Relaxed structures from a DFT study of Mo(HF)(NH)F adsorbed on Mo/N-terminated β-Mo2N(001)

They can include metastable forms and reference structures, such as a clean host or a free molecule. Learned potentials proposed many of the starting structures, and made any amorphous part.

A slab (F2H2Mo73N37), relaxed in rev-vdW-DF2 with the first 72 atoms held:
114
Lattice="12.0037 0 0 -3.0009 9.0027 0 0 0 27.5" pbc="T T F"
Mo 1.511 1.5 6
Mo 7.512 1.5 6
Mo -1.49 4.501 6
Mo 4.511 4.501 6
Mo 1.51 7.502 6
Mo 7.512 7.502 6
N 0.01 0 6.094
N 6.012 0 6.094
N 3.011 3.001 6.094
N 9.013 3.001 6.094
N 0.01 6.002 6.094
N 6.012 6.002 6.094
Mo 4.511 1.5 6.189
Mo 10.513 1.5 6.189
Mo 1.511 4.501 6.189
Mo 7.512 4.501 6.189
Mo -1.49 7.502 6.189
Mo 4.511 7.502 6.189
Mo 3.011 0 7.997
Mo 9.013 0 7.997
Mo 0.01 3.001 7.997
Mo 6.012 3.001 7.997
Mo 3.011 6.002 7.997
Mo 9.013 6.002 7.997
N 1.511 1.5 8.091
N 7.512 1.5 8.091
N -1.49 4.501 8.091
N 4.511 4.501 8.091
N 1.51 7.502 8.091
N 7.512 7.502 8.091
Mo 0.01 0 8.185
Mo 6.012 0 8.185
Mo 3.011 3.001 8.185
Mo 9.013 3.001 8.185
Mo 0.01 6.002 8.185
Mo 6.012 6.002 8.185
Mo 4.511 1.5 9.993
Mo 10.513 1.5 9.993
Mo 1.511 4.501 9.993
Mo 7.512 4.501 9.993
Mo -1.49 7.502 9.993
Mo 4.511 7.502 9.993
N 3.011 0 10.088
N 9.013 0 10.088
N 0.01 3.001 10.088
N 6.012 3.001 10.088
N 3.011 6.002 10.088
N 9.013 6.002 10.088
Mo 1.511 1.5 10.182
Mo 7.512 1.5 10.182
Mo -1.49 4.501 10.182
Mo 4.511 4.501 10.182
Mo 1.51 7.502 10.182
Mo 7.512 7.502 10.182
Mo 0.01 0 11.99
Mo 6.012 0 11.99
Mo 3.011 3.001 11.99
Mo 9.013 3.001 11.99
Mo 0.01 6.002 11.99
Mo 6.012 6.002 11.99
N 4.511 1.5 12.084
N 10.513 1.5 12.084
N 1.511 4.501 12.084
N 7.512 4.501 12.084
N -1.49 7.502 12.084
N 4.511 7.502 12.084
Mo 3.011 0 12.178
Mo 9.013 0 12.178
Mo 0.01 3.001 12.178
Mo 6.012 3.001 12.178
Mo 3.011 6.002 12.178
Mo 9.013 6.002 12.178
N 6.011 0.001 14.02
N 9.03 2.989 14.048
N 6.017 5.995 14.044
Mo 7.508 1.48 14.11
N 3.002 3.012 14.056
N 0.009 6.001 14.052
Mo 1.52 7.518 14.114
N -2.99 8.998 14.058
Mo 1.499 1.508 14.165
Mo 10.563 1.532 14.242
Mo -1.478 4.492 14.16
Mo 1.469 4.461 14.242
Mo 4.505 4.528 14.162
Mo 7.522 4.478 14.25
Mo 4.505 7.505 14.248
Mo 7.498 7.499 14.155
Mo 4.507 1.512 14.252
Mo -1.485 7.5 14.265
Mo 3 0.001 15.974
Mo 0.015 2.997 15.989
Mo 3.021 2.971 16.048
Mo 6.02 2.999 15.968
Mo 9.027 3.018 16.042
Mo -0.004 5.979 16.05
Mo 9.026 5.991 15.975
Mo 6 6.004 16.094
Mo 3.112 6.108 16.106
Mo 5.912 8.89 16.108
Mo -2.959 9.001 16.055
N 7.533 1.54 16.234
N 1.455 7.499 16.231
Mo 3.05 8.964 16.156
N 4.51 4.447 16.298
N 7.576 7.484 16.279
N 1.506 1.511 16.355
N -1.476 4.483 16.35
Mo 4.507 7.513 17.937
N 3.204 8.825 18.193
F 5.941 6.063 18.301
H 5.749 0.278 18.987
H 5.572 6.478 19.981
F 4.936 7.121 20.29

A slab (F2H2Mo73N37), relaxed in rev-vdW-DF2 with the first 72 atoms held:
114
Lattice="12.0037 0 0 -3.0009 9.0027 0 0 0 27.5" pbc="T T F"
Mo 1.511 1.5 6
Mo 7.512 1.5 6
Mo -1.49 4.501 6
Mo 4.511 4.501 6
Mo 1.51 7.502 6
Mo 7.512 7.502 6
N 0.01 0 6.094
N 6.012 0 6.094
N 3.011 3.001 6.094
N 9.013 3.001 6.094
N 0.01 6.002 6.094
N 6.012 6.002 6.094
Mo 4.511 1.5 6.189
Mo 10.513 1.5 6.189
Mo 1.511 4.501 6.189
Mo 7.512 4.501 6.189
Mo -1.49 7.502 6.189
Mo 4.511 7.502 6.189
Mo 3.011 0 7.997
Mo 9.013 0 7.997
Mo 0.01 3.001 7.997
Mo 6.012 3.001 7.997
Mo 3.011 6.002 7.997
Mo 9.013 6.002 7.997
N 1.511 1.5 8.091
N 7.512 1.5 8.091
N -1.49 4.501 8.091
N 4.511 4.501 8.091
N 1.51 7.502 8.091
N 7.512 7.502 8.091
Mo 0.01 0 8.185
Mo 6.012 0 8.185
Mo 3.011 3.001 8.185
Mo 9.013 3.001 8.185
Mo 0.01 6.002 8.185
Mo 6.012 6.002 8.185
Mo 4.511 1.5 9.993
Mo 10.513 1.5 9.993
Mo 1.511 4.501 9.993
Mo 7.512 4.501 9.993
Mo -1.49 7.502 9.993
Mo 4.511 7.502 9.993
N 3.011 0 10.088
N 9.013 0 10.088
N 0.01 3.001 10.088
N 6.012 3.001 10.088
N 3.011 6.002 10.088
N 9.013 6.002 10.088
Mo 1.511 1.5 10.182
Mo 7.512 1.5 10.182
Mo -1.49 4.501 10.182
Mo 4.511 4.501 10.182
Mo 1.51 7.502 10.182
Mo 7.512 7.502 10.182
Mo 0.01 0 11.99
Mo 6.012 0 11.99
Mo 3.011 3.001 11.99
Mo 9.013 3.001 11.99
Mo 0.01 6.002 11.99
Mo 6.012 6.002 11.99
N 4.511 1.5 12.084
N 10.513 1.5 12.084
N 1.511 4.501 12.084
N 7.512 4.501 12.084
N -1.49 7.502 12.084
N 4.511 7.502 12.084
Mo 3.011 0 12.178
Mo 9.013 0 12.178
Mo 0.01 3.001 12.178
Mo 6.012 3.001 12.178
Mo 3.011 6.002 12.178
Mo 9.013 6.002 12.178
N 6.026 5.982 14.047
N 0.013 0.005 14.056
Mo 7.522 1.469 14.126
N 2.997 3.013 14.053
N 9.016 2.998 14.051
Mo 4.481 4.505 14.129
N -0.001 6.025 14.053
N 3.024 8.994 14.052
Mo 1.517 1.524 14.166
Mo 4.506 1.496 14.242
Mo -1.502 4.51 14.153
Mo 7.565 4.542 14.249
Mo 1.526 7.518 14.164
Mo 4.513 7.484 14.249
Mo 7.526 7.49 14.151
Mo 10.513 1.497 14.258
Mo 1.51 4.524 14.252
Mo -1.531 7.473 14.257
Mo 0.009 3 15.983
Mo 9.048 3.007 16.045
Mo 0.01 5.955 16.042
Mo 3.008 6.006 15.983
Mo 6.009 6.04 16.037
Mo 9.011 5.997 15.982
Mo -0.006 8.997 16.032
Mo 6.013 8.998 15.98
Mo 8.968 8.994 16.049
Mo 5.916 0.088 16.114
Mo 3.107 2.916 16.115
Mo 6.016 2.997 16.072
N 1.449 1.51 16.291
N 7.577 1.468 16.25
N -1.498 4.507 16.347
N 4.493 4.559 16.257
N 1.499 7.455 16.293
N 7.519 7.485 16.346
Mo 4.522 1.511 17.864
N 5.83 2.812 18.105
F 3.08 0.076 18.233
H 6.315 3.295 18.866
H 3.481 0.481 19.932
F 4.127 1.124 20.215

A slab (F2H2Mo73N37), relaxed in rev-vdW-DF2 with the first 72 atoms held:
114
Lattice="12.0037 0 0 -3.0009 9.0027 0 0 0 27.5" pbc="T T F"
Mo 1.511 1.5 6
Mo 7.512 1.5 6
Mo -1.49 4.501 6
Mo 4.511 4.501 6
Mo 1.51 7.502 6
Mo 7.512 7.502 6
N 0.01 0 6.094
N 6.012 0 6.094
N 3.011 3.001 6.094
N 9.013 3.001 6.094
N 0.01 6.002 6.094
N 6.012 6.002 6.094
Mo 4.511 1.5 6.189
Mo 10.513 1.5 6.189
Mo 1.511 4.501 6.189
Mo 7.512 4.501 6.189
Mo -1.49 7.502 6.189
Mo 4.511 7.502 6.189
Mo 3.011 0 7.997
Mo 9.013 0 7.997
Mo 0.01 3.001 7.997
Mo 6.012 3.001 7.997
Mo 3.011 6.002 7.997
Mo 9.013 6.002 7.997
N 1.511 1.5 8.091
N 7.512 1.5 8.091
N -1.49 4.501 8.091
N 4.511 4.501 8.091
N 1.51 7.502 8.091
N 7.512 7.502 8.091
Mo 0.01 0 8.185
Mo 6.012 0 8.185
Mo 3.011 3.001 8.185
Mo 9.013 3.001 8.185
Mo 0.01 6.002 8.185
Mo 6.012 6.002 8.185
Mo 4.511 1.5 9.993
Mo 10.513 1.5 9.993
Mo 1.511 4.501 9.993
Mo 7.512 4.501 9.993
Mo -1.49 7.502 9.993
Mo 4.511 7.502 9.993
N 3.011 0 10.088
N 9.013 0 10.088
N 0.01 3.001 10.088
N 6.012 3.001 10.088
N 3.011 6.002 10.088
N 9.013 6.002 10.088
Mo 1.511 1.5 10.182
Mo 7.512 1.5 10.182
Mo -1.49 4.501 10.182
Mo 4.511 4.501 10.182
Mo 1.51 7.502 10.182
Mo 7.512 7.502 10.182
Mo 0.01 0 11.99
Mo 6.012 0 11.99
Mo 3.011 3.001 11.99
Mo 9.013 3.001 11.99
Mo 0.01 6.002 11.99
Mo 6.012 6.002 11.99
N 4.511 1.5 12.084
N 10.513 1.5 12.084
N 1.511 4.501 12.084
N 7.512 4.501 12.084
N -1.49 7.502 12.084
N 4.511 7.502 12.084
Mo 3.011 0 12.178
Mo 9.013 0 12.178
Mo 0.01 3.001 12.178
Mo 6.012 3.001 12.178
Mo 3.011 6.002 12.178
Mo 9.013 6.002 12.178
N 3.013 2.988 14.042
N 9.011 2.993 14.05
Mo 4.577 4.436 14.049
N 6.011 5.999 14.041
N -0.004 0.012 14.061
Mo -1.483 4.499 14.111
N 0.017 6.017 14.064
N 3.009 8.982 14.07
Mo 1.474 1.536 14.169
Mo 7.504 1.483 14.168
Mo 1.461 4.459 14.233
Mo 1.512 7.479 14.192
Mo 7.487 7.532 14.156
Mo 4.572 7.558 14.235
Mo 4.51 1.494 14.268
Mo 10.475 1.479 14.254
Mo 7.514 4.491 14.253
Mo -1.483 7.522 14.254
Mo 2.957 0.024 16.013
Mo 9.009 0.017 15.992
Mo 3.023 2.996 16.036
Mo 6.03 2.999 15.981
Mo 8.967 2.988 16.048
Mo 3.074 5.939 16.038
Mo 6.066 6.001 16.036
Mo 8.993 6.054 15.96
Mo 0.032 0.005 16.053
Mo 6.027 0.001 16.072
Mo 0.093 3.147 16.088
Mo -0.001 5.909 16.144
N 4.576 4.473 16.227
N 10.353 4.522 16.225
N 1.487 1.551 16.344
N 7.495 7.55 16.342
N 7.513 1.488 16.36
N 1.393 7.636 16.446
N 0.612 4.59 17.683
Mo 1.847 6.226 17.942
H -0.062 4.482 18.46
F 2.597 7.668 19.239
F 2.627 5.486 19.92
H 2.786 6.502 19.965

A slab (F2H2Mo73N37), relaxed in rev-vdW-DF2 with the first 72 atoms held:
114
Lattice="12.0037 0 0 -3.0009 9.0027 0 0 0 27.5" pbc="T T F"
Mo 1.511 1.5 6
Mo 7.512 1.5 6
Mo -1.49 4.501 6
Mo 4.511 4.501 6
Mo 1.51 7.502 6
Mo 7.512 7.502 6
N 0.01 0 6.094
N 6.012 0 6.094
N 3.011 3.001 6.094
N 9.013 3.001 6.094
N 0.01 6.002 6.094
N 6.012 6.002 6.094
Mo 4.511 1.5 6.189
Mo 10.513 1.5 6.189
Mo 1.511 4.501 6.189
Mo 7.512 4.501 6.189
Mo -1.49 7.502 6.189
Mo 4.511 7.502 6.189
Mo 3.011 0 7.997
Mo 9.013 0 7.997
Mo 0.01 3.001 7.997
Mo 6.012 3.001 7.997
Mo 3.011 6.002 7.997
Mo 9.013 6.002 7.997
N 1.511 1.5 8.091
N 7.512 1.5 8.091
N -1.49 4.501 8.091
N 4.511 4.501 8.091
N 1.51 7.502 8.091
N 7.512 7.502 8.091
Mo 0.01 0 8.185
Mo 6.012 0 8.185
Mo 3.011 3.001 8.185
Mo 9.013 3.001 8.185
Mo 0.01 6.002 8.185
Mo 6.012 6.002 8.185
Mo 4.511 1.5 9.993
Mo 10.513 1.5 9.993
Mo 1.511 4.501 9.993
Mo 7.512 4.501 9.993
Mo -1.49 7.502 9.993
Mo 4.511 7.502 9.993
N 3.011 0 10.088
N 9.013 0 10.088
N 0.01 3.001 10.088
N 6.012 3.001 10.088
N 3.011 6.002 10.088
N 9.013 6.002 10.088
Mo 1.511 1.5 10.182
Mo 7.512 1.5 10.182
Mo -1.49 4.501 10.182
Mo 4.511 4.501 10.182
Mo 1.51 7.502 10.182
Mo 7.512 7.502 10.182
Mo 0.01 0 11.99
Mo 6.012 0 11.99
Mo 3.011 3.001 11.99
Mo 9.013 3.001 11.99
Mo 0.01 6.002 11.99
Mo 6.012 6.002 11.99
N 4.511 1.5 12.084
N 10.513 1.5 12.084
N 1.511 4.501 12.084
N 7.512 4.501 12.084
N -1.49 7.502 12.084
N 4.511 7.502 12.084
Mo 3.011 0 12.178
Mo 9.013 0 12.178
Mo 0.01 3.001 12.178
Mo 6.012 3.001 12.178
Mo 3.011 6.002 12.178
Mo 9.013 6.002 12.178
Mo 1.513 7.479 13.871
N 0.008 0.013 14.068
N 3.007 3.01 14.05
N 9.003 2.986 14.072
Mo 4.579 4.441 14.101
N -0.004 6.008 14.066
N 6.024 5.993 14.052
N 3.001 8.987 14.093
Mo 1.49 1.532 14.171
Mo 7.5 1.469 14.199
Mo -1.478 4.494 14.155
Mo 7.514 7.504 14.171
Mo 4.53 1.54 14.256
Mo 10.512 1.501 14.282
Mo 1.465 4.487 14.262
Mo 7.502 4.495 14.269
Mo -1.527 7.469 14.258
Mo 4.535 7.545 14.259
N 1.509 7.509 15.857
Mo 3.095 0.058 16.033
Mo 0.008 3.019 16.01
Mo 2.988 3.046 16.04
Mo 6.014 3.019 16.002
Mo 3.031 6.022 16.021
Mo 5.97 6.042 16.044
Mo 9.016 6.016 15.991
Mo 6.014 9.001 16.008
Mo 6.01 0.092 16.141
Mo 9.008 3.021 16.062
Mo -0.062 5.979 16.117
Mo -2.951 8.998 16.058
N 1.492 1.547 16.342
N 4.536 4.49 16.299
N 7.519 7.508 16.339
N 7.557 1.534 16.389
N 10.476 4.498 16.375
N 4.475 0.128 17.662
Mo 1.615 7.129 17.898
H 4.428 0.734 18.492
F 1.761 6.556 19.716
H 1.686 8.006 20.673
F 1.616 8.937 20.84

A slab (F2H2Mo73N37), relaxed in rev-vdW-DF2 with the first 72 atoms held:
114
Lattice="12.0037 0 0 -3.0009 9.0027 0 0 0 27.5" pbc="T T F"
Mo 1.511 1.5 6
Mo 7.512 1.5 6
Mo -1.49 4.501 6
Mo 4.511 4.501 6
Mo 1.51 7.502 6
Mo 7.512 7.502 6
N 0.01 0 6.094
N 6.012 0 6.094
N 3.011 3.001 6.094
N 9.013 3.001 6.094
N 0.01 6.002 6.094
N 6.012 6.002 6.094
Mo 4.511 1.5 6.189
Mo 10.513 1.5 6.189
Mo 1.511 4.501 6.189
Mo 7.512 4.501 6.189
Mo -1.49 7.502 6.189
Mo 4.511 7.502 6.189
Mo 3.011 0 7.997
Mo 9.013 0 7.997
Mo 0.01 3.001 7.997
Mo 6.012 3.001 7.997
Mo 3.011 6.002 7.997
Mo 9.013 6.002 7.997
N 1.511 1.5 8.091
N 7.512 1.5 8.091
N -1.49 4.501 8.091
N 4.511 4.501 8.091
N 1.51 7.502 8.091
N 7.512 7.502 8.091
Mo 0.01 0 8.185
Mo 6.012 0 8.185
Mo 3.011 3.001 8.185
Mo 9.013 3.001 8.185
Mo 0.01 6.002 8.185
Mo 6.012 6.002 8.185
Mo 4.511 1.5 9.993
Mo 10.513 1.5 9.993
Mo 1.511 4.501 9.993
Mo 7.512 4.501 9.993
Mo -1.49 7.502 9.993
Mo 4.511 7.502 9.993
N 3.011 0 10.088
N 9.013 0 10.088
N 0.01 3.001 10.088
N 6.012 3.001 10.088
N 3.011 6.002 10.088
N 9.013 6.002 10.088
Mo 1.511 1.5 10.182
Mo 7.512 1.5 10.182
Mo -1.49 4.501 10.182
Mo 4.511 4.501 10.182
Mo 1.51 7.502 10.182
Mo 7.512 7.502 10.182
Mo 0.01 0 11.99
Mo 6.012 0 11.99
Mo 3.011 3.001 11.99
Mo 9.013 3.001 11.99
Mo 0.01 6.002 11.99
Mo 6.012 6.002 11.99
N 4.511 1.5 12.084
N 10.513 1.5 12.084
N 1.511 4.501 12.084
N 7.512 4.501 12.084
N -1.49 7.502 12.084
N 4.511 7.502 12.084
Mo 3.011 0 12.178
Mo 9.013 0 12.178
Mo 0.01 3.001 12.178
Mo 6.012 3.001 12.178
Mo 3.011 6.002 12.178
Mo 9.013 6.002 12.178
N 3.012 2.987 14.04
Mo 4.597 4.421 14.045
N 6.019 5.995 14.041
N 11.993 0.019 14.062
N 9.009 2.992 14.054
Mo -1.486 4.507 14.118
N 0.005 6.021 14.052
N 3.013 8.983 14.065
Mo 7.495 1.472 14.186
Mo 1.447 1.56 14.168
Mo 1.464 4.465 14.234
Mo -1.502 7.518 14.241
Mo 1.501 7.49 14.156
Mo 4.564 7.549 14.247
Mo 7.486 7.533 14.157
Mo 4.532 1.491 14.271
Mo 10.477 1.485 14.255
Mo 7.524 4.487 14.258
Mo 9.018 0.013 15.994
Mo 2.906 0.066 15.981
Mo 3.036 2.976 16.029
Mo 6.034 2.99 15.988
Mo 3.114 5.888 15.988
Mo 6.072 5.998 16.035
Mo 9.008 6.062 15.965
Mo 0.034 0.007 16.054
Mo 8.993 2.99 16.051
Mo 0.105 3.193 16.117
Mo 0.007 5.939 16.132
Mo 3.055 8.996 16.119
N 10.375 4.533 16.249
N 4.594 4.45 16.251
N 7.499 7.545 16.345
N 1.311 7.689 16.324
N 7.536 1.496 16.366
N 1.458 1.589 16.361
N 0.703 4.743 17.714
Mo 1.933 6.449 17.817
F 2.95 8.409 18.315
H 0.038 4.639 18.5
H 3.349 7.461 19.431
F 3.174 6.553 19.786
